Relaxed structures from a DFT study of the aqueous cleavage of the Si-H bond of Si(SiH3)(CH3)(OH)-H (a cluster model of silicon with carbon) by water; 3 further explicit waters

They can include metastable forms and fragments. Learned potentials proposed many of the starting structures.

The reactants' complex (1 C, 16 H, 5 O and 2 Si atoms, singlet), relaxed in B3LYP-D4 in a continuum of water:
24
pbc="F F F"
C -0.675 -0.186 -2.884
Si 0.721 -0.543 -1.706
O 0.117 -1.54 -0.511
Si 1.599 1.43 -0.765
H 1.824 -1.248 -2.424
O -1.758 1.286 1.678
O 0.534 0.598 2.997
O -2.422 -1.026 0.376
O 1.442 -1.656 1.792
H -1.091 -1.124 -3.288
H -0.315 0.424 -3.729
H -1.483 0.365 -2.378
H 0.642 -1.622 0.337
H 2.639 1.139 0.259
H 0.531 2.24 -0.117
H 2.226 2.27 -1.823
H -1.497 1.927 0.999
H -2.042 0.482 1.173
H -0.31 0.855 2.544
H 0.295 0.468 3.927
H -1.536 -1.266 0.008
H -2.985 -0.888 -0.401
H 2.397 -1.548 1.667
H 1.147 -0.835 2.267

The products' complex (1 C, 16 H, 5 O and 2 Si atoms, singlet), relaxed in B3LYP-D4 in a continuum of water:
24
pbc="F F F"
C 0.703 -2.834 -1.365
Si 0.582 -1.187 -0.52
O 1.921 -1.045 0.442
Si -1.352 -0.986 0.819
H -1.937 -0.987 -3.009
O 2.096 1.031 2.165
O -0.294 2.457 -1.103
O 0.015 2.784 1.633
O 0.552 -0.034 -1.707
H 1.612 -2.877 -1.988
H 0.75 -3.652 -0.628
H -0.17 -3.003 -2.016
H 1.974 -0.283 1.077
H -1.41 -2.075 1.835
H -2.596 -1.073 0.004
H -1.395 0.306 1.558
H 1.998 0.736 3.083
H 1.359 1.67 2.022
H -1.238 2.558 -1.299
H -0.218 2.612 -0.132
H -0.789 2.479 2.084
H 0.147 3.696 1.941
H 0.241 0.881 -1.477
H -2.551 -1.174 -3.419

An intermediate (1 C, 16 H, 5 O and 2 Si atoms, singlet), relaxed in B3LYP-D4 in a continuum of water:
24
pbc="F F F"
C -0.81 -0.353 2.443
Si -0.758 -0.772 0.601
O 0.819 0.164 0.287
Si 0.242 -2.827 -0.019
H -2.158 -1.475 0.58
O -0.274 2.092 -1.917
O 0.86 2.832 0.288
O -1.42 0.356 -0.57
O 1.683 0.422 -2.226
H -1.377 0.587 2.573
H -1.343 -1.134 3.008
H 0.184 -0.203 2.892
H 1.522 -0.17 0.863
H 0.002 -3.094 -1.473
H 1.721 -2.97 0.167
H -0.382 -3.979 0.701
H 0.496 1.526 -2.262
H -0.84 1.36 -1.381
H 0.259 3.203 0.952
H 0.86 1.842 0.444
H 0.145 2.605 -1.144
H -2.347 0.165 -0.772
H 1.478 -0.368 -2.751
H 1.438 0.192 -1.283

An intermediate (1 C, 16 H, 5 O and 2 Si atoms, singlet), relaxed in B3LYP-D4 in a continuum of water:
24
pbc="F F F"
C -0.37 -2.141 0.112
Si 0.214 -0.569 -0.738
O -1.387 0.216 -0.717
Si 0.373 -0.608 -3.107
H 1.731 -0.87 -0.673
O -2.843 0.278 1.522
O -0.889 2.095 2.003
O 3.142 0.883 1.453
O 0.724 0.824 0.385
H -0.208 -2.048 1.2
H -1.436 -2.356 -0.054
H 0.226 -3.003 -0.231
H -1.419 1.11 -1.09
H 1.114 0.594 -3.605
H -0.887 -0.659 -3.912
H 1.199 -1.779 -3.539
H -3.728 0.612 1.316
H -2.374 0.203 0.643
H -0.551 2.055 2.911
H -1.684 1.502 1.987
H 3.733 1.488 0.975
H 3.578 0.018 1.394
H 0.091 1.329 0.996
H 1.651 0.827 0.768

A reactant or product on its own (1 C, 8 H, 2 O and 2 Si atoms, singlet), relaxed in B3LYP-D4 in a continuum of water:
13
pbc="F F F"
C -0.786 0.517 -1.656
Si -0.314 0.385 0.127
O 0.318 1.866 0.551
O -1.722 0.081 0.962
Si 1.26 -1.299 0.608
H -1.224 -0.428 -2.014
H 0.096 0.746 -2.274
H -1.528 1.321 -1.795
H 0.722 1.969 1.426
H -1.67 -0.125 1.907
H 0.752 -2.637 0.202
H 2.54 -1.053 -0.112
H 1.556 -1.343 2.067
